Relaxed crystal structures

K3AgSe2 (R-3c), relaxed in r2SCAN+rVV10:
{"group": "R-3c", "cell": {"a": 8.774, "c": 18.543}, "sites": [["K", "18e", 0.2819, 0, 0.25], ["Ag", "6b", 0, 0, 0], ["Se", "12c", 0, 0, 0.1321]]}

Na3AuTe2 (R-3c), relaxed in r2SCAN+rVV10:
{"group": "R-3c", "cell": {"a": 8.324, "c": 18.247}, "sites": [["Na", "18e", 0.2999, 0, 0.25], ["Au", "6b", 0, 0, 0], ["Te", "12c", 0, 0, 0.1421]]}

Li3AuTe2 (R-3c), relaxed in r2SCAN+rVV10:
{"group": "R-3c", "cell": {"a": 7.465, "c": 17.671}, "sites": [["Li", "18e", 0.3022, 0, 0.25], ["Au", "6b", 0, 0, 0], ["Te", "12c", 0, 0, 0.1466]]}

Li3AuSe2 (R-3c), relaxed in r2SCAN+rVV10:
{"group": "R-3c", "cell": {"a": 6.952, "c": 16.536}, "sites": [["Li", "18e", 0.2913, 0, 0.25], ["Au", "6b", 0, 0, 0], ["Se", "12c", 0, 0, 0.1462]]}

Na3AuPo2 (R-3c), relaxed in r2SCAN+rVV10:
{"group": "R-3c", "cell": {"a": 8.535, "c": 18.495}, "sites": [["Na", "18e", 0.3101, 0, 0.25], ["Au", "6b", 0, 0, 0], ["Po", "12c", 0, 0, 0.1455]]}

K3AuTe2 (R-3c), relaxed in r2SCAN+rVV10:
{"group": "R-3c", "cell": {"a": 9.388, "c": 18.993}, "sites": [["K", "18e", 0.2982, 0, 0.25], ["Au", "6b", 0, 0, 0], ["Te", "12c", 0, 0, 0.1367]]}

K3AuPo2 (R-3c), relaxed in r2SCAN+rVV10:
{"group": "R-3c", "cell": {"a": 9.622, "c": 19.075}, "sites": [["K", "18e", 0.3074, 0, 0.25], ["Au", "6b", 0, 0, 0], ["Po", "12c", 0, 0, 0.1411]]}
